Relaxed structures from a DFT study of these cases:
- a parallel bilayer of MoS2 in AbA BcB stacking; at -1% biaxial strain, sites lettered from the bottom, anions in capitals
- a parallel bilayer of MoS2 midway between AbA BcB and AbA CaC stacking; at -1% biaxial strain, sites lettered from the bottom, anions in capitals
- a parallel bilayer of MoS2 in AbA AbA stacking; at -1% biaxial strain, sites lettered from the bottom, anions in capitals
- a parallel bilayer of MoS2 sliding from AbA BcB to AbA CaC stacking; at -1% biaxial strain, sites lettered from the bottom, anions in capitals
- a parallel bilayer of MoS2 with its upper layer shifted 1/6 of the cell's long diagonal from AbA AbA stacking; at -1% biaxial strain, sites lettered from the bottom, anions in capitals
- a parallel bilayer of MoS2 with its upper layer shifted 5/12 of the cell's long diagonal from AbA AbA stacking; at -1% biaxial strain, sites lettered from the bottom, anions in capitals

They can include metastable forms, forms that only their symmetry keeps from distorting, and reference structures, such as a clean host or a free molecule. Many lattices were held, and may come from another functional.

A free-standing sheet (2 Mo and 4 S atoms), relaxed in r2SCAN+rVV10:
6
Lattice="2.7189 -1.5697 0 2.7189 1.5697 0 0 0 24" pbc="T T F"
S 0 0 7.004
Mo 1.813 0 8.573
S 0 0 10.142
S 0 0 13.858
Mo 1.813 0 15.427
S 0 0 16.996

A free-standing sheet (2 Mo and 4 S atoms), relaxed in r2SCAN+rVV10 with the layers' lateral shift held:
6
Lattice="2.7189 -1.5697 0 2.7189 1.5697 0 0 0 24" pbc="T T F"
S 0.002 0 7.131
Mo 1.813 0 8.7
S 5.435 0 10.269
S 0.909 0 13.731
Mo 2.718 0 15.3
S 0.904 0 16.869

A free-standing sheet (2 Mo and 4 S atoms), relaxed in r2SCAN+rVV10:
6
Lattice="2.7189 -1.5697 0 2.7189 1.5697 0 0 0 24" pbc="T T F"
S 0 0 7.3
Mo 1.813 0 8.868
S 0 0 10.438
S 1.813 0 13.562
Mo 3.625 0 15.131
S 1.813 0 16.7

A free-standing sheet (2 Mo and 4 S atoms), relaxed in r2SCAN+rVV10 with the layers' lateral shift held:
6
Lattice="2.7189 -1.5697 0 2.7189 1.5697 0 0 0 24" pbc="T T F"
S 5.436 0 7.27
Mo 1.813 0 8.839
S 0.001 0 10.408
S 2.265 0 13.592
Mo 4.079 0 15.161
S 2.267 0 16.73

A free-standing sheet (2 Mo and 4 S atoms), relaxed in r2SCAN+rVV10 with the layers' lateral shift held:
6
Lattice="2.7189 -1.5697 0 2.7189 1.5697 0 0 0 24" pbc="T T F"
S 0 0 7.246
Mo 1.813 0 8.815
S 0 0 10.384
S 2.719 0 13.616
Mo 4.532 0 15.185
S 2.719 0 16.754

A free-standing sheet (1 Mo and 2 S atoms), relaxed in r2SCAN+rVV10:
3
Lattice="2.7189 -1.5697 0 2.7189 1.5697 0 0 0 24" pbc="T T F"
S 0 0 10.431
Mo 1.813 0 12
S 0 0 13.569

A free-standing sheet (1 Mo and 2 S atoms), relaxed in r2SCAN+rVV10:
3
Lattice="2.6998 -1.5697 0 2.6998 1.5697 0 0 0 18" pbc="T T F"
S 5.399 0 7.427
Mo 1.801 0 9
S 5.399 0 10.573

A free-standing sheet (1 Mo and 2 S atoms), relaxed in r2SCAN+rVV10:
3
Lattice="2.7379 -1.5697 0 2.7379 1.5697 0 0 0 18" pbc="T T F"
S 0.001 0 7.435
Mo 1.824 0 9
S 0.001 0 10.565

A free-standing sheet (2 Mo and 4 S atoms), relaxed in rev-vdW-DF2:
6
Lattice="2.712 -1.5658 0 2.712 1.5658 0 0 0 24" pbc="T T F"
S 0 0 7.018
Mo 1.808 0 8.6
S 0 0 10.183
S 0 0 13.817
Mo 1.808 0 15.4
S 0 0 16.982

A free-standing sheet (2 Mo and 4 S atoms), relaxed in rev-vdW-DF2 with the layers' lateral shift held:
6
Lattice="2.712 -1.5658 0 2.712 1.5658 0 0 0 24" pbc="T T F"
S 0.003 0 7.136
Mo 1.808 0 8.718
S 5.421 0 10.301
S 0.907 0 13.699
Mo 2.712 0 15.282
S 0.902 0 16.864

A free-standing sheet (2 Mo and 4 S atoms), relaxed in rev-vdW-DF2:
6
Lattice="2.712 -1.5658 0 2.712 1.5658 0 0 0 24" pbc="T T F"
S 0 0 7.316
Mo 1.808 0 8.898
S 0 0 10.481
S 1.808 0 13.519
Mo 3.616 0 15.102
S 1.808 0 16.684

A free-standing sheet (2 Mo and 4 S atoms), relaxed in rev-vdW-DF2 with the layers' lateral shift held:
6
Lattice="2.712 -1.5658 0 2.712 1.5658 0 0 0 24" pbc="T T F"
S 5.422 0 7.285
Mo 1.808 0 8.866
S 0.002 0 10.45
S 2.259 0 13.551
Mo 4.068 0 15.133
S 2.261 0 16.716

A free-standing sheet (2 Mo and 4 S atoms), relaxed in rev-vdW-DF2 with the layers' lateral shift held:
6
Lattice="2.712 -1.5658 0 2.712 1.5658 0 0 0 24" pbc="T T F"
S 0 0 7.259
Mo 1.808 0 8.841
S 0 0 10.424
S 2.712 0 13.576
Mo 4.52 0 15.159
S 2.712 0 16.741

A free-standing sheet (1 Mo and 2 S atoms), relaxed in rev-vdW-DF2:
3
Lattice="2.712 -1.5658 0 2.712 1.5658 0 0 0 24" pbc="T T F"
S 0 0 10.418
Mo 1.808 0 12
S 0 0 13.582

A free-standing sheet (1 Mo and 2 S atoms), relaxed in rev-vdW-DF2:
3
Lattice="2.693 -1.5658 0 2.693 1.5658 0 0 0 18" pbc="T T F"
S 5.385 0 7.414
Mo 1.797 0 9
S 5.385 0 10.586

A free-standing sheet (1 Mo and 2 S atoms), relaxed in rev-vdW-DF2:
3
Lattice="2.731 -1.5658 0 2.731 1.5658 0 0 0 18" pbc="T T F"
S 0.001 0 7.422
Mo 1.819 0 9
S 0.001 0 10.578

A free-standing sheet (2 Mo and 4 S atoms), relaxed in optB86b-vdW:
6
Lattice="2.7102 -1.5647 0 2.7102 1.5647 0 0 0 24" pbc="T T F"
S 0 0 7.013
Mo 1.807 0 8.595
S 0 0 10.179
S 0 0 13.821
Mo 1.807 0 15.405
S 0 0 16.987

A free-standing sheet (2 Mo and 4 S atoms), relaxed in optB86b-vdW with the layers' lateral shift held:
6
Lattice="2.7102 -1.5647 0 2.7102 1.5647 0 0 0 24" pbc="T T F"
S 0.003 0 7.129
Mo 1.807 0 8.711
S 5.418 0 10.295
S 0.906 0 13.705
Mo 2.71 0 15.289
S 0.901 0 16.871

A free-standing sheet (2 Mo and 4 S atoms), relaxed in optB86b-vdW:
6
Lattice="2.7102 -1.5647 0 2.7102 1.5647 0 0 0 24" pbc="T T F"
S 0 0 7.304
Mo 1.807 0 8.886
S 0 0 10.47
S 1.807 0 13.53
Mo 3.614 0 15.114
S 1.807 0 16.696

A free-standing sheet (2 Mo and 4 S atoms), relaxed in optB86b-vdW with the layers' lateral shift held:
6
Lattice="2.7102 -1.5647 0 2.7102 1.5647 0 0 0 24" pbc="T T F"
S 5.419 0 7.275
Mo 1.807 0 8.858
S 0.001 0 10.441
S 2.258 0 13.559
Mo 4.065 0 15.142
S 2.259 0 16.725

A free-standing sheet (2 Mo and 4 S atoms), relaxed in optB86b-vdW with the layers' lateral shift held:
6
Lattice="2.7102 -1.5647 0 2.7102 1.5647 0 0 0 24" pbc="T T F"
S 0 0 7.249
Mo 1.807 0 8.831
S 0 0 10.414
S 2.711 0 13.586
Mo 4.517 0 15.169
S 2.71 0 16.751

A free-standing sheet (1 Mo and 2 S atoms), relaxed in optB86b-vdW:
3
Lattice="2.7102 -1.5647 0 2.7102 1.5647 0 0 0 24" pbc="T T F"
S 0 0 10.418
Mo 1.807 0 12
S 0 0 13.582

A free-standing sheet (1 Mo and 2 S atoms), relaxed in optB86b-vdW:
3
Lattice="2.6912 -1.5647 0 2.6912 1.5647 0 0 0 18" pbc="T T F"
S 5.382 0 7.414
Mo 1.796 0 9
S 5.382 0 10.586

A free-standing sheet (1 Mo and 2 S atoms), relaxed in optB86b-vdW:
3
Lattice="2.7292 -1.5647 0 2.7292 1.5647 0 0 0 18" pbc="T T F"
S 0.001 0 7.422
Mo 1.818 0 9
S 0.001 0 10.578

A free-standing sheet (2 Mo and 4 S atoms), relaxed in LDA:
6
Lattice="2.6753 -1.5446 0 2.6753 1.5446 0 0 0 24" pbc="T T F"
S 0 0 7.031
Mo 1.784 0 8.599
S 0 0 10.168
S 0 0 13.832
Mo 1.784 0 15.401
S 0 0 16.969

A free-standing sheet (2 Mo and 4 S atoms), relaxed in LDA with the layers' lateral shift held:
6
Lattice="2.6753 -1.5446 0 2.6753 1.5446 0 0 0 24" pbc="T T F"
S 0.002 0 7.175
Mo 1.784 0 8.743
S 5.348 0 10.312
S 0.894 0 13.688
Mo 2.675 0 15.257
S 0.89 0 16.825

A free-standing sheet (2 Mo and 4 S atoms), relaxed in LDA:
6
Lattice="2.6753 -1.5446 0 2.6753 1.5446 0 0 0 24" pbc="T T F"
S 0 0 7.407
Mo 1.784 0 8.975
S 0 0 10.545
S 1.784 0 13.455
Mo 3.567 0 15.024
S 1.784 0 16.593

A free-standing sheet (2 Mo and 4 S atoms), relaxed in LDA with the layers' lateral shift held:
6
Lattice="2.6753 -1.5446 0 2.6753 1.5446 0 0 0 24" pbc="T T F"
S 5.349 0 7.365
Mo 1.783 0 8.932
S 0.002 0 10.502
S 2.228 0 13.498
Mo 4.013 0 15.067
S 2.23 0 16.636

A free-standing sheet (2 Mo and 4 S atoms), relaxed in LDA with the layers' lateral shift held:
6
Lattice="2.6753 -1.5446 0 2.6753 1.5446 0 0 0 24" pbc="T T F"
S 5.35 0 7.332
Mo 1.784 0 8.901
S 0.001 0 10.47
S 2.676 0 13.53
Mo 4.459 0 15.099
S 2.675 0 16.668

A free-standing sheet (1 Mo and 2 S atoms), relaxed in LDA:
3
Lattice="2.6753 -1.5446 0 2.6753 1.5446 0 0 0 24" pbc="T T F"
S 0 0 10.432
Mo 1.784 0 12
S 0 0 13.568

A free-standing sheet (1 Mo and 2 S atoms), relaxed in LDA:
3
Lattice="2.6566 -1.5446 0 2.6566 1.5446 0 0 0 18" pbc="T T F"
S 5.312 0 7.428
Mo 1.773 0 9
S 5.312 0 10.572

A free-standing sheet (1 Mo and 2 S atoms), relaxed in LDA:
3
Lattice="2.694 -1.5446 0 2.694 1.5446 0 0 0 18" pbc="T T F"
S 0.001 0 7.436
Mo 1.795 0 9
S 0.001 0 10.564

A free-standing sheet (2 Mo and 4 S atoms), relaxed in r2SCAN+rVV10 with the layers' lateral shift held:
6
Lattice="2.7189 -1.5697 0 2.7189 1.5697 0 0 0 24" pbc="T T F"
S 2.719 1.567 7.197
Mo 1.813 0 8.766
S 2.719 -1.567 10.335
S 2.719 0.389 13.665
Mo 4.532 0.393 15.234
S 2.719 0.395 16.803
